Relaxed point defects in CoNiSi4 (P4/mmm)

Each is one defect in a periodic cell, named by the atoms that it adds and removes. Nearby atoms may have rearranged, and its site needn't be the most stable one. Unless it was free, the lattice is the bulk crystal's, which may come from another functional.

One interstitial Cu atom (Co12CuNi12Si48), relaxed in r2SCAN with the lattice free:
73
Lattice="7.5042 0 5.3716 7.5042 0 -5.3716 0 11.3843 0" pbc="T T T"
Co 7.506 -0.001 -5.365
Si 7.506 1.981 -4.138
Si 7.506 5.691 -4.079
Si 7.506 9.401 -4.138
Cu 7.506 -0.001 -2.689
Ni 5.644 1.904 -2.689
Ni 9.368 1.904 -2.689
Ni 5.638 5.691 -2.689
Ni 9.375 5.691 -2.689
Ni 5.644 9.478 -2.689
Ni 9.368 9.478 -2.689
Si 1.874 -0.001 -1.337
Si 5.561 -0.001 -1.279
Si 9.452 -0.001 -1.279
Si 3.757 1.901 -1.316
Si 11.255 1.901 -1.316
Si 1.885 3.798 -1.342
Si 5.633 3.802 -1.325
Si 9.38 3.802 -1.325
Si 13.128 3.798 -1.342
Si 3.756 5.691 -1.307
Si 7.506 5.691 -1.299
Si 11.257 5.691 -1.307
Si 1.885 7.584 -1.342
Si 5.633 7.58 -1.325
Si 9.38 7.58 -1.325
Si 13.128 7.584 -1.342
Si 3.757 9.481 -1.316
Si 11.255 9.481 -1.316
Si 7.506 1.981 -1.24
Si 7.506 9.401 -1.24
Co 3.754 -0.001 -0.003
Co 7.506 -0.001 -0.013
Co 11.258 -0.001 -0.003
Co 3.754 3.786 -0.003
Co 7.506 3.821 0.031
Co 11.258 3.786 -0.003
Co 3.754 7.596 -0.003
Co 7.506 7.562 0.031
Co 11.258 7.596 -0.003
Si 1.948 -0.001 1.273
Si 5.635 -0.001 1.331
Si 9.378 -0.001 1.331
Si 13.065 -0.001 1.273
Si 3.751 1.901 1.31
Si 7.506 1.896 1.318
Si 11.261 1.901 1.31
Si 1.876 3.802 1.319
Si 5.623 3.798 1.336
Si 9.389 3.798 1.336
Si 13.137 3.802 1.319
Si 3.752 5.691 1.301
Si 7.506 5.691 1.335
Si 11.26 5.691 1.301
Si 1.876 7.58 1.319
Si 5.623 7.584 1.336
Si 9.389 7.584 1.336
Si 13.137 7.58 1.319
Si 3.751 9.481 1.31
Si 7.506 9.486 1.318
Si 11.261 9.481 1.31
Ni 5.625 1.89 2.683
Ni 9.388 1.89 2.683
Ni 5.616 5.691 2.683
Ni 9.397 5.691 2.683
Ni 5.625 9.492 2.683
Ni 9.388 9.492 2.683
Si 5.635 -0.001 4.034
Si 7.506 1.896 4.047
Si 7.506 5.691 4.03
Si 7.506 9.486 4.047
Co 7.506 3.821 5.334
Co 7.506 7.562 5.334
